Relaxed structures: Fm-3m GeTe(100) on P-42m AgIn5Se8(001)

4 cells of GeTe(100) on 2 of AgIn5Se8(001), with [001] along [010]; the film is strained by −2.3% and −2.3% in the plane and +0.1% along its normal. The learned potential PET-MAD placed the film on the substrate, for up to three pairs of terminations. DFT then relaxed up to 6 Å on each side of the interface, with the rest of the substrate held and the rest of the film rigid, and the same atoms of each slab alone.

The interface (4 Ag, 32 Ge, 20 In, 32 Se and 32 Te atoms), relaxed in r2SCAN+rVV10:
120
Lattice="0 5.8092 0 -11.6184 0 0 0 0 60.48" pbc="T T F"
Ag -0.003 0.003 7.849
Se -7.252 1.457 7.987
Se -1.731 1.735 8.046
Se -9.887 4.085 8.045
Se -4.375 4.37 7.981
In -8.605 0.021 9.544
In -5.807 2.91 9.488
In -3.013 5.795 9.541
In -11.617 2.909 9.59
Se -10.284 1.287 11.22
Se -4.516 1.35 11.241
Se -7.105 4.465 11.243
Se -1.339 4.527 11.219
In -8.714 2.905 12.553
In -2.905 2.905 12.553
Se -7.115 1.306 13.86
Se -1.306 1.306 13.86
Se -10.313 4.504 13.86
Se -4.504 4.504 13.86
In -8.714 0 15.541
In -2.905 0 15.541
In -5.809 2.905 15.541
In 0 2.905 15.541
Se -10.017 1.601 17.056
Se -4.208 1.601 17.056
Se -7.41 4.208 17.056
Se -1.601 4.208 17.056
Ag -5.809 0 18.419
Ag 0 0 18.419
Se -7.41 1.601 19.783
Se -1.601 1.601 19.783
Se -10.017 4.208 19.783
Se -4.208 4.208 19.783
In -8.714 0 21.298
In -2.905 0 21.298
In -5.809 2.905 21.298
In 0 2.905 21.298
Se -10.313 1.306 22.979
Se -4.504 1.306 22.979
Se -7.115 4.504 22.979
Se -1.306 4.504 22.979
In -8.714 2.905 24.286
In -2.905 2.905 24.286
Se -7.15 1.267 25.626
Se -1.295 1.338 25.619
Se -10.336 4.449 25.628
Se -4.485 4.532 25.618
In -5.814 2.891 27.22
In -8.807 5.809 27.298
In -2.844 5.784 27.291
In -0.019 2.881 27.371
Se -4.046 1.774 28.741
Se -7.482 4.118 28.769
Se -10.106 1.504 28.882
Se -1.351 4.466 28.873
Ag -5.74 0.022 29.448
Te -1.476 1.411 31.723
Te -10.192 4.307 31.741
Te -7.279 1.408 31.762
Ge -1.619 4.245 31.841
Te -4.378 4.345 31.751
Ge -10.342 1.322 31.855
Ge -4.513 1.379 31.987
Ge -7.453 4.223 31.961
Ge -1.556 1.375 34.559
Ge -10.3 4.274 34.569
Te -10.175 1.423 34.725
Ge -7.387 1.352 34.65
Ge -4.479 4.305 34.651
Te -1.466 4.332 34.712
Te -4.361 1.445 34.763
Te -7.275 4.322 34.751
Ge -10.188 1.427 37.726
Te -7.283 1.427 37.726
Ge -4.378 1.427 37.726
Te -1.474 1.427 37.726
Te -10.188 4.331 37.726
Ge -7.283 4.331 37.726
Te -4.378 4.331 37.726
Ge -1.474 4.331 37.726
Te -10.188 1.427 40.701
Ge -7.283 1.427 40.701
Te -4.378 1.427 40.701
Ge -1.474 1.427 40.701
Ge -10.188 4.331 40.701
Te -7.283 4.331 40.701
Ge -4.378 4.331 40.701
Te -1.474 4.331 40.701
Ge -10.188 1.427 43.675
Te -7.283 1.427 43.675
Ge -4.378 1.427 43.675
Te -1.474 1.427 43.675
Te -10.188 4.331 43.675
Ge -7.283 4.331 43.675
Te -4.378 4.331 43.675
Ge -1.474 4.331 43.675
Te -10.188 1.427 46.65
Ge -7.283 1.427 46.65
Te -4.378 1.427 46.65
Ge -1.474 1.427 46.65
Ge -10.188 4.331 46.65
Te -7.283 4.331 46.65
Ge -4.378 4.331 46.65
Te -1.474 4.331 46.65
Te -7.238 1.384 49.641
Te -1.429 1.384 49.641
Te -10.143 4.289 49.641
Te -4.334 4.289 49.641
Ge -10.232 1.463 49.771
Ge -4.423 1.463 49.771
Ge -7.328 4.367 49.771
Ge -1.518 4.367 49.771
Ge -7.379 1.525 52.419
Ge -1.57 1.525 52.419
Ge -10.284 4.43 52.419
Ge -4.475 4.43 52.419
Te -10.133 1.365 52.633
Te -4.324 1.365 52.633
Te -7.229 4.27 52.633
Te -1.42 4.27 52.633

The strained slab of Fm-3m GeTe(100) alone (32 Ge and 32 Te atoms), relaxed in r2SCAN+rVV10:
64
Lattice="0 5.8092 0 -11.6184 0 0 0 0 34.56" pbc="T T F"
Te -7.276 1.37 6.844
Te -1.467 1.37 6.844
Te -10.181 4.276 6.844
Te -4.371 4.275 6.845
Ge -10.325 1.502 7.063
Ge -4.516 1.502 7.063
Ge -7.421 4.408 7.063
Ge -1.612 4.407 7.063
Ge -7.378 1.458 9.689
Ge -1.569 1.457 9.689
Ge -10.283 4.362 9.69
Ge -4.474 4.362 9.69
Te -10.184 1.369 9.819
Te -4.375 1.369 9.819
Te -7.28 4.275 9.819
Te -1.47 4.273 9.819
Ge -10.217 1.403 12.819
Te -7.313 1.403 12.819
Ge -4.408 1.403 12.819
Te -1.503 1.403 12.819
Te -10.217 4.307 12.819
Ge -7.313 4.307 12.819
Te -4.408 4.307 12.819
Ge -1.503 4.307 12.819
Te -10.217 1.403 15.793
Ge -7.313 1.403 15.793
Te -4.408 1.403 15.793
Ge -1.503 1.403 15.793
Ge -10.217 4.307 15.793
Te -7.313 4.307 15.793
Ge -4.408 4.307 15.793
Te -1.503 4.307 15.793
Ge -10.217 1.403 18.768
Te -7.313 1.403 18.768
Ge -4.408 1.403 18.768
Te -1.503 1.403 18.768
Te -10.217 4.307 18.768
Ge -7.313 4.307 18.768
Te -4.408 4.307 18.768
Ge -1.503 4.307 18.768
Te -10.217 1.403 21.743
Ge -7.313 1.403 21.743
Te -4.408 1.403 21.743
Ge -1.503 1.403 21.743
Ge -10.217 4.307 21.743
Te -7.313 4.307 21.743
Ge -4.408 4.307 21.743
Te -1.503 4.307 21.743
Te -7.268 1.36 24.734
Te -1.458 1.36 24.734
Te -10.172 4.265 24.734
Te -4.363 4.265 24.734
Ge -10.262 1.439 24.864
Ge -4.453 1.439 24.864
Ge -7.357 4.343 24.864
Ge -1.548 4.343 24.864
Ge -7.409 1.501 27.512
Ge -1.6 1.501 27.512
Ge -10.313 4.406 27.512
Ge -4.504 4.406 27.512
Te -10.163 1.342 27.726
Te -4.354 1.342 27.726
Te -7.258 4.246 27.726
Te -1.449 4.246 27.726
